Relaxed point defects in Co6AlGe (P4/mmm)

Each is one defect in a periodic cell, named by the atoms that it adds and removes. Nearby atoms may have rearranged, and its site needn't be the most stable one. Unless it was free, the lattice is the bulk crystal's, which may come from another functional.

One interstitial H atom (Al4Co24Ge4H, net moment 26.7 μB), relaxed in PBEsol with the lattice free:
33
Lattice="7.7357 -0.6659 -0.1997 -0.262 0.2619 11.8242 -3.9277 -3.1421 17.7362" pbc="T T T"
Co 5.975 -0.66 1.029
Al 4.049 -0.512 2.572
Co 2.016 -0.286 4.118
Co 0.052 -0.054 5.647
Co 5.827 -0.514 6.939
Al 3.863 -0.325 8.503
Co 5.562 -2.024 8.909
Co 0.158 -1.882 10.03
Co 1.881 -0.141 10.009
Co 3.606 -1.837 10.458
Ge -1.861 -1.672 11.523
Co -0.074 0.082 11.559
Ge 1.665 -1.66 11.986
Co 3.935 -2.175 12.853
Co -0.333 -1.461 13.498
Co 1.935 -1.939 14.41
Co 5.498 -1.961 14.818
Co 0.013 -1.748 15.921
Co 3.49 -1.714 16.363
Ge -1.98 -1.552 17.446
Co -0.24 -3.292 17.852
Ge 1.532 -1.532 17.898
Co 3.789 -2.028 18.763
Co -2.218 -3.085 19.394
Co -0.448 -1.315 19.394
Co 1.811 -1.801 20.323
H -1.282 -2.251 20.645
Al 3.546 -3.538 20.721
Co 1.585 -3.357 22.275
Co -0.378 -3.154 23.776
Co -2.333 -2.938 25.323
Al 3.41 -3.413 26.633
Co 1.447 -3.211 28.194
